Relaxed structures from a DFT study of interstitial H in La2O3 (P-3m1)

They can include metastable forms and reference structures, such as a clean host or a free molecule. Learned potentials proposed many of the starting structures, and made any amorphous part.

The perfect supercell (48 La and 72 O atoms), relaxed in HSE06:
120
Lattice="0 13.6321 0 11.8057 -6.816 0 0 -6.816 -12.254" pbc="T T T"
La 5.903 -7.952 -10.737
La 9.838 -7.952 -10.737
La 0 -4.544 -10.737
La 3.935 -4.544 -10.737
La 7.87 -4.544 -10.737
La 1.968 -1.136 -10.737
La 5.903 -1.136 -10.737
La 9.838 -1.136 -10.737
La 0 2.272 -10.737
La 3.935 2.272 -10.737
La 7.87 2.272 -10.737
La 1.968 5.68 -10.737
O 7.87 -9.088 -10.084
O 1.968 -5.68 -10.084
O 5.903 -5.68 -10.084
O 9.838 -5.68 -10.084
O 0 -2.272 -10.084
O 3.935 -2.272 -10.084
O 7.87 -2.272 -10.084
O 1.968 1.136 -10.084
O 5.903 1.136 -10.084
O 9.838 1.136 -10.084
O 0 4.544 -10.084
O 3.935 4.544 -10.084
O 5.903 -7.952 -8.297
O 9.838 -7.952 -8.297
O 0 -4.544 -8.297
O 3.935 -4.544 -8.297
O 7.87 -4.544 -8.297
O 1.968 -1.136 -8.297
O 5.903 -1.136 -8.297
O 9.838 -1.136 -8.297
O 0 2.272 -8.297
O 3.935 2.272 -8.297
O 7.87 2.272 -8.297
O 1.968 5.68 -8.297
La 5.903 -5.68 -7.644
La 9.838 -5.68 -7.644
La 0 -2.272 -7.644
La 3.935 -2.272 -7.644
La 7.87 -2.272 -7.644
La 1.968 1.136 -7.644
La 5.903 1.136 -7.644
La 9.838 1.136 -7.644
La 0 4.544 -7.644
La 3.935 4.544 -7.644
La 7.87 4.544 -7.644
La 1.968 7.952 -7.644
O 7.87 -6.816 -6.127
O 1.968 -3.408 -6.127
O 5.903 -3.408 -6.127
O 9.838 -3.408 -6.127
O 0 0 -6.127
O 3.935 0 -6.127
O 7.87 0 -6.127
O 1.968 3.408 -6.127
O 5.903 3.408 -6.127
O 9.838 3.408 -6.127
O 0 6.816 -6.127
O 3.935 6.816 -6.127
La 9.838 -7.952 -4.61
La 3.935 -4.544 -4.61
La 7.87 -4.544 -4.61
La 1.968 -1.136 -4.61
La 5.903 -1.136 -4.61
La 9.838 -1.136 -4.61
La 0 2.272 -4.61
La 3.935 2.272 -4.61
La 7.87 2.272 -4.61
La 1.968 5.68 -4.61
La 5.903 5.68 -4.61
La 0 9.088 -4.61
O 9.838 -5.68 -3.957
O 3.935 -2.272 -3.957
O 7.87 -2.272 -3.957
O 1.968 1.136 -3.957
O 5.903 1.136 -3.957
O 9.838 1.136 -3.957
O 0 4.544 -3.957
O 3.935 4.544 -3.957
O 7.87 4.544 -3.957
O 1.968 7.952 -3.957
O 5.903 7.952 -3.957
O 0 11.36 -3.957
O 7.87 -4.544 -2.17
O 1.968 -1.136 -2.17
O 5.903 -1.136 -2.17
O 9.838 -1.136 -2.17
O 0 2.272 -2.17
O 3.935 2.272 -2.17
O 7.87 2.272 -2.17
O 1.968 5.68 -2.17
O 5.903 5.68 -2.17
O 9.838 5.68 -2.17
O 0 9.088 -2.17
O 3.935 9.088 -2.17
La 9.838 -5.68 -1.517
La 3.935 -2.272 -1.517
La 7.87 -2.272 -1.517
La 1.968 1.136 -1.517
La 5.903 1.136 -1.517
La 9.838 1.136 -1.517
La 0 4.544 -1.517
La 3.935 4.544 -1.517
La 7.87 4.544 -1.517
La 1.968 7.952 -1.517
La 5.903 7.952 -1.517
La 0 11.36 -1.517
O 5.903 -3.408 0
O 9.838 -3.408 0
O 0 0 0
O 3.935 0 0
O 7.87 0 0
O 1.968 3.408 0
O 5.903 3.408 0
O 9.838 3.408 0
O 0 6.816 0
O 3.935 6.816 0
O 7.87 6.816 0
O 1.968 10.224 0

A periodic cell (1 H, 48 La and 72 O atoms, charge +1), relaxed in HSE06:
121
Lattice="0 13.6321 0 11.8057 -6.816 0 0 -6.816 -12.254" pbc="T T T"
O 9.848 -10.256 -12.24
O 11.79 -6.843 -12.228
O 5.928 -3.394 -12.245
O 7.902 0.002 -12.244
O 11.74 0.028 -12.186
La 11.803 -11.312 -10.697
La 5.925 -7.959 -10.739
La 9.846 -7.946 -10.722
La 7.855 -4.554 -10.721
La 3.94 -4.544 -10.733
La 9.791 -1.172 -10.7
La 1.962 -1.121 -10.729
La 5.897 -1.145 -10.74
La 0.001 2.258 -10.717
La 3.949 2.26 -10.735
La 7.891 2.26 -10.741
La 1.996 5.655 -10.696
O 7.885 -9.091 -10.088
O 1.952 -5.698 -10.099
O 5.904 -5.69 -10.08
O 9.822 -5.677 -10.065
O 0.004 -2.268 -10.065
O 3.921 -2.264 -10.1
O 7.861 -2.287 -10.072
O 1.978 1.139 -10.075
O 5.91 1.13 -10.099
O 9.872 1.107 -10.088
O 3.938 4.545 -10.107
O 0.003 4.552 -10.088
O 5.913 -7.962 -8.31
O 9.847 -7.944 -8.274
O 11.803 -4.554 -8.275
O 0.003 -4.536 -8.28
O 3.928 -4.542 -8.317
O 7.85 -4.544 -8.268
O 9.825 -1.159 -8.291
O 1.954 -1.123 -8.298
O 5.893 -1.141 -8.317
O 3.95 2.274 -8.3
O 7.885 2.263 -8.315
O 1.978 5.667 -8.31
La 5.92 1.121 -7.654
La 5.875 -5.697 -7.641
La 9.815 -5.67 -7.633
La 0.008 -2.271 -7.617
La 3.917 -2.265 -7.642
La 7.845 -2.263 -7.622
La 1.99 1.143 -7.635
La 9.836 1.119 -7.644
La 0.003 4.538 -7.637
La 3.951 4.546 -7.638
La 7.88 4.533 -7.644
La 1.981 7.944 -7.647
O 7.855 -0.015 -6.169
O 3.944 6.82 -6.181
O 7.854 -6.818 -6.108
O 1.981 -3.396 -6.132
O 5.832 -3.365 -6.091
O 9.829 -3.412 -6.107
O 3.932 -0.007 -6.134
O 1.982 3.422 -6.134
O 5.911 3.407 -6.128
O 9.824 3.392 -6.123
O 0.008 6.802 -6.137
O 0.029 -0.024 -6.043
La 11.798 2.207 -4.652
La 3.986 2.306 -4.651
La 9.84 -7.959 -4.597
La 11.804 -4.556 -4.599
La 3.911 -4.497 -4.598
La 7.846 -4.537 -4.623
La 9.819 -1.174 -4.613
La 1.902 -1.099 -4.57
La 5.853 -1.135 -4.597
La 7.882 2.273 -4.615
La 1.969 5.665 -4.614
La 5.923 5.708 -4.613
O 9.815 -5.676 -3.956
O 7.833 -2.268 -3.96
O 11.803 -2.292 -3.951
O 5.92 1.13 -3.965
O 9.82 1.094 -3.978
O 3.954 4.578 -3.973
O 1.984 7.937 -3.973
O 5.874 7.978 -3.957
O 3.837 -2.213 -3.874
O 2.021 1.174 -3.947
O 7.878 4.549 -3.944
O 11.799 4.472 -3.949
O 7.848 -4.535 -2.183
O 9.82 -1.178 -2.173
O 5.864 -1.138 -2.156
O 0.006 2.239 -2.154
O 11.789 2.161 -2.219
O 4.016 2.339 -2.214
O 7.889 2.274 -2.174
O 1.965 5.662 -2.172
O 5.924 5.712 -2.168
O 9.867 5.677 -2.151
O 3.915 9.128 -2.158
O 1.78 -1.032 -1.965
La 2.106 1.298 -1.557
La 11.734 4.334 -1.556
La 9.778 -5.655 -1.548
La 7.829 -2.27 -1.519
La 11.798 -2.288 -1.518
La 3.872 -2.231 -1.48
La 5.932 1.139 -1.518
La 9.809 1.075 -1.522
La 7.871 4.548 -1.516
La 3.966 4.597 -1.525
La 1.983 7.926 -1.52
La 5.874 7.985 -1.519
H 0.447 -0.264 -0.699
O 5.896 -3.399 -0.004
O 7.869 -0.003 -0.017
O 3.954 0.065 -0.029
O 1.985 3.385 -0.032
O 9.871 3.384 -0.021
O 3.93 6.83 -0.029
O 1.914 10.172 -0.021

A periodic cell (1 H, 48 La and 72 O atoms, charge -1), relaxed in HSE06:
121
Lattice="0 13.6321 0 11.8057 -6.816 0 0 -6.816 -12.254" pbc="T T T"
O 9.833 -10.176 -12.215
O 3.973 -6.83 -12.23
O 7.877 -6.818 -12.233
O 1.972 -3.36 -12.216
O 9.812 -3.441 -12.216
O 0 0.014 -12.249
O 3.929 -0.002 -12.233
O 7.833 -0.014 -12.23
O 1.993 3.377 -12.218
La 0 -4.523 -10.754
La 3.929 -4.543 -10.752
La 9.828 -1.147 -10.752
La 7.877 2.273 -10.752
La 1.978 5.67 -10.752
La 9.833 -7.956 -10.718
La 5.907 -7.947 -10.73
La 7.881 -4.55 -10.732
La 1.973 -1.139 -10.718
La 5.899 -1.131 -10.73
La 0 2.277 -10.74
La 3.925 2.266 -10.732
O 7.874 -9.086 -10.065
O 1.961 -5.683 -10.11
O 5.905 -5.678 -10.082
O 9.84 -5.682 -10.059
O 0 -2.268 -10.061
O 3.932 -2.27 -10.066
O 7.868 -2.275 -10.083
O 1.966 1.134 -10.06
O 5.902 1.138 -10.082
O 9.845 1.133 -10.11
O 0 4.545 -10.094
O 3.938 4.541 -10.084
O 5.901 -7.954 -8.299
O 9.845 -7.95 -8.271
O 0 -4.548 -8.319
O 3.933 -4.547 -8.315
O 7.868 -4.541 -8.297
O 1.961 -1.133 -8.271
O 5.904 -1.138 -8.298
O 9.84 -1.135 -8.321
O 0 2.271 -8.287
O 3.938 2.275 -8.297
O 7.874 2.269 -8.315
O 1.966 5.681 -8.321
La 5.9 -5.686 -7.65
La 5.907 1.131 -7.65
La 9.833 1.139 -7.663
La 1.973 7.955 -7.663
La 9.829 -5.67 -7.628
La 0 -2.293 -7.627
La 3.929 -2.274 -7.628
La 7.881 -2.267 -7.649
La 1.978 1.146 -7.628
La 0 4.539 -7.64
La 3.925 4.549 -7.649
La 7.877 4.543 -7.628
O 7.833 -6.802 -6.151
O 1.973 -3.457 -6.166
O 9.812 -3.377 -6.162
O 3.973 0.014 -6.15
O 1.994 3.44 -6.164
O 9.834 3.36 -6.164
O 5.884 -3.407 -6.126
O 0 0.009 -6.087
O 7.877 0.001 -6.147
O 5.922 3.409 -6.125
O 0 6.802 -6.132
O 3.928 6.817 -6.147
La 3.918 -4.537 -4.613
La 7.822 -4.519 -4.62
La 9.839 -1.153 -4.615
La 5.886 -1.128 -4.615
La 3.984 2.297 -4.62
La 7.888 2.279 -4.613
La 1.967 5.663 -4.615
La 5.921 5.688 -4.615
La 0 9.032 -4.622
La 9.904 -7.912 -4.548
La 1.903 -1.094 -4.548
La 0 2.199 -4.545
O 9.742 -5.623 -3.993
O 3.927 -2.269 -3.976
O 7.862 -2.262 -3.958
O 5.917 1.137 -3.952
O 9.834 1.123 -3.952
O 2.063 1.194 -3.993
O 0 4.536 -3.973
O 7.879 4.547 -3.976
O 3.944 4.554 -3.957
O 1.972 7.939 -3.951
O 5.889 7.953 -3.952
O 0.001 11.25 -4.001
H 0 0 -3.063
O 7.879 -4.547 -2.151
O 5.917 -1.137 -2.174
O 9.834 -1.124 -2.175
O 3.927 2.269 -2.151
O 7.862 2.261 -2.169
O 1.972 5.693 -2.175
O 5.889 5.679 -2.174
O 0 9.096 -2.153
O 3.944 9.078 -2.169
O 2.064 -1.193 -2.134
O 0 2.382 -2.126
O 9.743 5.622 -2.134
La 9.904 -5.722 -1.578
La 1.902 1.095 -1.578
La 0.001 11.433 -1.581
La 3.984 -2.297 -1.506
La 7.888 -2.279 -1.514
La 5.886 1.127 -1.512
La 9.839 1.152 -1.511
La 3.918 4.537 -1.514
La 7.822 4.519 -1.506
La 0 4.599 -1.504
La 5.921 7.943 -1.512
La 1.967 7.969 -1.511
O 5.922 -3.41 -0.001
O 0 -0.01 -0.041
O 5.884 3.406 -0.001

A periodic cell (1 H, 48 La and 72 O atoms, net moment 1 μB), relaxed in HSE06:
121
Lattice="0 13.6321 0 11.8057 -6.816 0 0 -6.816 -12.254" pbc="T T T"
O 9.844 -10.245 -12.237
O 11.791 -6.837 -12.217
O 5.934 -3.36 -12.202
O 7.893 -0.007 -12.237
O 11.715 0.024 -12.182
O 5.952 3.376 -12.204
La 11.802 -11.311 -10.713
La 5.927 -7.967 -10.747
La 9.849 -7.943 -10.719
La 3.948 -4.54 -10.747
La 7.85 -4.548 -10.732
La 5.898 -1.151 -10.721
La 9.788 -1.171 -10.698
La 1.966 -1.122 -10.72
La 0.007 2.257 -10.718
La 3.958 2.257 -10.737
La 7.879 2.267 -10.738
La 2.002 5.654 -10.713
O 7.892 -9.086 -10.072
O 1.952 -5.692 -10.125
O 5.912 -5.693 -10.087
O 9.821 -5.675 -10.067
O 0.011 -2.266 -10.065
O 3.921 -2.264 -10.079
O 7.859 -2.283 -10.051
O 1.98 1.141 -10.065
O 5.913 1.124 -10.07
O 9.868 1.107 -10.094
O 3.938 4.532 -10.111
O 0.004 4.552 -10.095
O 11.803 -11.351 -8.308
O 5.909 -7.966 -8.314
O 9.854 -7.943 -8.271
O 11.799 -4.551 -8.282
O 3.934 -4.55 -8.335
O 7.852 -4.544 -8.274
O 9.831 -1.161 -8.296
O 1.96 -1.121 -8.286
O 5.885 -1.142 -8.283
O 3.953 2.266 -8.287
O 7.888 2.271 -8.308
O 1.984 5.674 -8.334
La 5.881 -5.697 -7.65
La 9.84 1.113 -7.651
La 1.974 7.956 -7.662
La 9.814 -5.671 -7.638
La 0.02 -2.277 -7.607
La 3.911 -2.287 -7.63
La 7.846 -2.261 -7.607
La 1.98 1.149 -7.624
La 5.934 1.128 -7.639
La 0.02 4.544 -7.647
La 3.942 4.538 -7.633
La 7.878 4.544 -7.644
O 1.966 -3.467 -6.196
O 7.902 -0.001 -6.198
O 1.962 3.464 -6.186
O 0.015 6.814 -6.158
O 3.94 6.814 -6.175
O 7.852 -6.821 -6.129
O 5.835 -3.403 -6.109
O 9.816 -3.41 -6.107
O 0.025 -0.007 -6.055
O 3.898 -0.008 -6.087
O 5.924 3.409 -6.135
O 9.855 3.403 -6.116
La 0.006 9.037 -4.651
La 9.86 -7.961 -4.6
La 3.913 -4.543 -4.605
La 7.835 -4.534 -4.627
La 11.763 -4.53 -4.606
La 9.806 -1.162 -4.619
La 5.795 -1.133 -4.558
La 3.999 2.257 -4.614
La 7.907 2.283 -4.619
La 1.971 5.661 -4.619
La 5.921 5.692 -4.616
La 1.957 -1.027 -4.522
O 9.804 -5.684 -3.957
O 7.831 -2.268 -3.979
O 11.798 -2.273 -3.955
O 5.99 1.141 -3.993
O 9.831 1.099 -3.975
O 1.941 1.268 -3.976
O 3.951 4.576 -3.988
O 1.976 7.93 -3.963
O 5.882 7.962 -3.955
O 0.019 11.304 -3.953
O 3.821 -2.32 -3.92
O 7.885 4.553 -3.95
O 7.855 -4.545 -2.188
O 9.83 -1.173 -2.178
O 11.782 2.159 -2.215
O 7.879 2.268 -2.164
O 4.044 2.416 -2.197
O 1.963 5.675 -2.171
O 5.925 5.715 -2.173
O 9.853 5.673 -2.157
O 11.799 -4.567 -2.139
O 5.921 -1.206 -2.14
O 3.921 9.124 -2.139
O 1.701 -1.023 -1.908
La 5.886 1.09 -1.56
La 2.148 1.282 -1.593
La 11.71 4.332 -1.551
La 9.786 -5.665 -1.55
La 7.863 -2.29 -1.513
La 3.851 -2.168 -1.526
La 9.797 1.073 -1.521
La 0.003 4.529 -1.519
La 7.857 4.54 -1.516
La 3.96 4.623 -1.517
La 1.982 7.945 -1.515
La 5.878 7.99 -1.514
H 0.45 -0.26 -0.682
O 3.976 0.046 -0.001
O 7.887 -0.024 -0.007
O 2.002 3.415 -0.026
O 9.846 3.387 -0.015
O 3.937 6.837 -0.009
O 1.892 10.163 -0.012

The perfect supercell (48 La and 72 O atoms), relaxed in DD-r2SCAN:
120
Lattice="0 13.6321 0 11.8057 -6.816 0 0 -6.816 -12.254" pbc="T T T"
La 5.903 -7.952 -10.741
La 9.838 -7.952 -10.741
La 0 -4.544 -10.741
La 3.935 -4.544 -10.741
La 7.87 -4.544 -10.741
La 1.968 -1.136 -10.741
La 5.903 -1.136 -10.741
La 9.838 -1.136 -10.741
La 0 2.272 -10.741
La 3.935 2.272 -10.741
La 7.87 2.272 -10.741
La 1.968 5.68 -10.741
O 7.87 -9.088 -10.085
O 1.968 -5.68 -10.085
O 5.903 -5.68 -10.085
O 9.838 -5.68 -10.085
O 0 -2.272 -10.085
O 3.935 -2.272 -10.085
O 7.87 -2.272 -10.085
O 1.968 1.136 -10.085
O 5.903 1.136 -10.085
O 9.838 1.136 -10.085
O 0 4.544 -10.085
O 3.935 4.544 -10.085
O 5.903 -7.952 -8.296
O 9.838 -7.952 -8.296
O 0 -4.544 -8.296
O 3.935 -4.544 -8.296
O 7.87 -4.544 -8.296
O 1.968 -1.136 -8.296
O 5.903 -1.136 -8.296
O 9.838 -1.136 -8.296
O 0 2.272 -8.296
O 3.935 2.272 -8.296
O 7.87 2.272 -8.296
O 1.968 5.68 -8.296
La 5.903 -5.68 -7.64
La 9.838 -5.68 -7.64
La 0 -2.272 -7.64
La 3.935 -2.272 -7.64
La 7.87 -2.272 -7.64
La 1.968 1.136 -7.64
La 5.903 1.136 -7.64
La 9.838 1.136 -7.64
La 0 4.544 -7.64
La 3.935 4.544 -7.64
La 7.87 4.544 -7.64
La 1.968 7.952 -7.64
O 7.87 -6.816 -6.127
O 1.968 -3.408 -6.127
O 5.903 -3.408 -6.127
O 9.838 -3.408 -6.127
O 0 0 -6.127
O 3.935 0 -6.127
O 7.87 0 -6.127
O 1.968 3.408 -6.127
O 5.903 3.408 -6.127
O 9.838 3.408 -6.127
O 0 6.816 -6.127
O 3.935 6.816 -6.127
La 9.838 -7.952 -4.614
La 3.935 -4.544 -4.614
La 7.87 -4.544 -4.614
La 1.968 -1.136 -4.614
La 5.903 -1.136 -4.614
La 9.838 -1.136 -4.614
La 0 2.272 -4.614
La 3.935 2.272 -4.614
La 7.87 2.272 -4.614
La 1.968 5.68 -4.614
La 5.903 5.68 -4.614
La 0 9.088 -4.614
O 9.838 -5.68 -3.958
O 3.935 -2.272 -3.958
O 7.87 -2.272 -3.958
O 1.968 1.136 -3.958
O 5.903 1.136 -3.958
O 9.838 1.136 -3.958
O 0 4.544 -3.958
O 3.935 4.544 -3.958
O 7.87 4.544 -3.958
O 1.968 7.952 -3.958
O 5.903 7.952 -3.958
O 0 11.36 -3.958
O 7.87 -4.544 -2.169
O 1.968 -1.136 -2.169
O 5.903 -1.136 -2.169
O 9.838 -1.136 -2.169
O 0 2.272 -2.169
O 3.935 2.272 -2.169
O 7.87 2.272 -2.169
O 1.968 5.68 -2.169
O 5.903 5.68 -2.169
O 9.838 5.68 -2.169
O 0 9.088 -2.169
O 3.935 9.088 -2.169
La 9.838 -5.68 -1.513
La 3.935 -2.272 -1.513
La 7.87 -2.272 -1.513
La 1.968 1.136 -1.513
La 5.903 1.136 -1.513
La 9.838 1.136 -1.513
La 0 4.544 -1.513
La 3.935 4.544 -1.513
La 7.87 4.544 -1.513
La 1.968 7.952 -1.513
La 5.903 7.952 -1.513
La 0 11.36 -1.513
O 5.903 -3.408 0
O 9.838 -3.408 0
O 0 0 0
O 3.935 0 0
O 7.87 0 0
O 1.968 3.408 0
O 5.903 3.408 0
O 9.838 3.408 0
O 0 6.816 0
O 3.935 6.816 0
O 7.87 6.816 0
O 1.968 10.224 0

The perfect supercell (48 La and 72 O atoms), relaxed in HISS:
120
Lattice="0 13.6321 0 11.8057 -6.816 0 0 -6.816 -12.254" pbc="T T T"
La 5.903 -7.952 -10.738
La 9.838 -7.952 -10.738
La 0 -4.544 -10.738
La 3.935 -4.544 -10.738
La 7.87 -4.544 -10.738
La 1.968 -1.136 -10.738
La 5.903 -1.136 -10.738
La 9.838 -1.136 -10.738
La 0 2.272 -10.738
La 3.935 2.272 -10.738
La 7.87 2.272 -10.738
La 1.968 5.68 -10.738
O 7.87 -9.088 -10.085
O 1.968 -5.68 -10.085
O 5.903 -5.68 -10.085
O 9.838 -5.68 -10.085
O 0 -2.272 -10.085
O 3.935 -2.272 -10.085
O 7.87 -2.272 -10.085
O 1.968 1.136 -10.085
O 5.903 1.136 -10.085
O 9.838 1.136 -10.085
O 0 4.544 -10.085
O 3.935 4.544 -10.085
O 5.903 -7.952 -8.296
O 9.838 -7.952 -8.296
O 0 -4.544 -8.296
O 3.935 -4.544 -8.296
O 7.87 -4.544 -8.296
O 1.968 -1.136 -8.296
O 5.903 -1.136 -8.296
O 9.838 -1.136 -8.296
O 0 2.272 -8.296
O 3.935 2.272 -8.296
O 7.87 2.272 -8.296
O 1.968 5.68 -8.296
La 5.903 -5.68 -7.643
La 9.838 -5.68 -7.643
La 0 -2.272 -7.643
La 3.935 -2.272 -7.643
La 7.87 -2.272 -7.643
La 1.968 1.136 -7.643
La 5.903 1.136 -7.643
La 9.838 1.136 -7.643
La 0 4.544 -7.643
La 3.935 4.544 -7.643
La 7.87 4.544 -7.643
La 1.968 7.952 -7.643
O 7.87 -6.816 -6.127
O 1.968 -3.408 -6.127
O 5.903 -3.408 -6.127
O 9.838 -3.408 -6.127
O 0 0 -6.127
O 3.935 0 -6.127
O 7.87 0 -6.127
O 1.968 3.408 -6.127
O 5.903 3.408 -6.127
O 9.838 3.408 -6.127
O 0 6.816 -6.127
O 3.935 6.816 -6.127
La 9.838 -7.952 -4.611
La 3.935 -4.544 -4.611
La 7.87 -4.544 -4.611
La 1.968 -1.136 -4.611
La 5.903 -1.136 -4.611
La 9.838 -1.136 -4.611
La 0 2.272 -4.611
La 3.935 2.272 -4.611
La 7.87 2.272 -4.611
La 1.968 5.68 -4.611
La 5.903 5.68 -4.611
La 0 9.088 -4.611
O 9.838 -5.68 -3.958
O 3.935 -2.272 -3.958
O 7.87 -2.272 -3.958
O 1.968 1.136 -3.958
O 5.903 1.136 -3.958
O 9.838 1.136 -3.958
O 0 4.544 -3.958
O 3.935 4.544 -3.958
O 7.87 4.544 -3.958
O 1.968 7.952 -3.958
O 5.903 7.952 -3.958
O 0 11.36 -3.958
O 7.87 -4.544 -2.169
O 1.968 -1.136 -2.169
O 5.903 -1.136 -2.169
O 9.838 -1.136 -2.169
O 0 2.272 -2.169
O 3.935 2.272 -2.169
O 7.87 2.272 -2.169
O 1.968 5.68 -2.169
O 5.903 5.68 -2.169
O 9.838 5.68 -2.169
O 0 9.088 -2.169
O 3.935 9.088 -2.169
La 9.838 -5.68 -1.516
La 3.935 -2.272 -1.516
La 7.87 -2.272 -1.516
La 1.968 1.136 -1.516
La 5.903 1.136 -1.516
La 9.838 1.136 -1.516
La 0 4.544 -1.516
La 3.935 4.544 -1.516
La 7.87 4.544 -1.516
La 1.968 7.952 -1.516
La 5.903 7.952 -1.516
La 0 11.36 -1.516
O 5.903 -3.408 0
O 9.838 -3.408 0
O 0 0 0
O 3.935 0 0
O 7.87 0 0
O 1.968 3.408 0
O 5.903 3.408 0
O 9.838 3.408 0
O 0 6.816 0
O 3.935 6.816 0
O 7.87 6.816 0
O 1.968 10.224 0

The perfect supercell (48 La and 72 O atoms), relaxed in r2SCAN:
120
Lattice="0 13.6321 0 11.8057 -6.816 0 0 -6.816 -12.254" pbc="T T T"
La 5.903 -7.952 -10.746
La 9.838 -7.952 -10.746
La 0 -4.544 -10.746
La 3.935 -4.544 -10.746
La 7.87 -4.544 -10.746
La 1.968 -1.136 -10.746
La 5.903 -1.136 -10.746
La 9.838 -1.136 -10.746
La 0 2.272 -10.746
La 3.935 2.272 -10.746
La 7.87 2.272 -10.746
La 1.968 5.68 -10.746
O 7.87 -9.088 -10.086
O 1.968 -5.68 -10.086
O 5.903 -5.68 -10.086
O 9.838 -5.68 -10.086
O 0 -2.272 -10.086
O 3.935 -2.272 -10.086
O 7.87 -2.272 -10.086
O 1.968 1.136 -10.086
O 5.903 1.136 -10.086
O 9.838 1.136 -10.086
O 0 4.544 -10.086
O 3.935 4.544 -10.086
O 5.903 -7.952 -8.295
O 9.838 -7.952 -8.295
O 0 -4.544 -8.295
O 3.935 -4.544 -8.295
O 7.87 -4.544 -8.295
O 1.968 -1.136 -8.295
O 5.903 -1.136 -8.295
O 9.838 -1.136 -8.295
O 0 2.272 -8.295
O 3.935 2.272 -8.295
O 7.87 2.272 -8.295
O 1.968 5.68 -8.295
La 5.903 -5.68 -7.635
La 9.838 -5.68 -7.635
La 0 -2.272 -7.635
La 3.935 -2.272 -7.635
La 7.87 -2.272 -7.635
La 1.968 1.136 -7.635
La 5.903 1.136 -7.635
La 9.838 1.136 -7.635
La 0 4.544 -7.635
La 3.935 4.544 -7.635
La 7.87 4.544 -7.635
La 1.968 7.952 -7.635
O 7.87 -6.816 -6.127
O 1.968 -3.408 -6.127
O 5.903 -3.408 -6.127
O 9.838 -3.408 -6.127
O 0 0 -6.127
O 3.935 0 -6.127
O 7.87 0 -6.127
O 1.968 3.408 -6.127
O 5.903 3.408 -6.127
O 9.838 3.408 -6.127
O 0 6.816 -6.127
O 3.935 6.816 -6.127
La 9.838 -7.952 -4.619
La 3.935 -4.544 -4.619
La 7.87 -4.544 -4.619
La 1.968 -1.136 -4.619
La 5.903 -1.136 -4.619
La 9.838 -1.136 -4.619
La 0 2.272 -4.619
La 3.935 2.272 -4.619
La 7.87 2.272 -4.619
La 1.968 5.68 -4.619
La 5.903 5.68 -4.619
La 0 9.088 -4.619
O 9.838 -5.68 -3.959
O 3.935 -2.272 -3.959
O 7.87 -2.272 -3.959
O 1.968 1.136 -3.959
O 5.903 1.136 -3.959
O 9.838 1.136 -3.959
O 0 4.544 -3.959
O 3.935 4.544 -3.959
O 7.87 4.544 -3.959
O 1.968 7.952 -3.959
O 5.903 7.952 -3.959
O 0 11.36 -3.959
O 7.87 -4.544 -2.168
O 1.968 -1.136 -2.168
O 5.903 -1.136 -2.168
O 9.838 -1.136 -2.168
O 0 2.272 -2.168
O 3.935 2.272 -2.168
O 7.87 2.272 -2.168
O 1.968 5.68 -2.168
O 5.903 5.68 -2.168
O 9.838 5.68 -2.168
O 0 9.088 -2.168
O 3.935 9.088 -2.168
La 9.838 -5.68 -1.508
La 3.935 -2.272 -1.508
La 7.87 -2.272 -1.508
La 1.968 1.136 -1.508
La 5.903 1.136 -1.508
La 9.838 1.136 -1.508
La 0 4.544 -1.508
La 3.935 4.544 -1.508
La 7.87 4.544 -1.508
La 1.968 7.952 -1.508
La 5.903 7.952 -1.508
La 0 11.36 -1.508
O 5.903 -3.408 0
O 9.838 -3.408 0
O 0 0 0
O 3.935 0 0
O 7.87 0 0
O 1.968 3.408 0
O 5.903 3.408 0
O 9.838 3.408 0
O 0 6.816 0
O 3.935 6.816 0
O 7.87 6.816 0
O 1.968 10.224 0
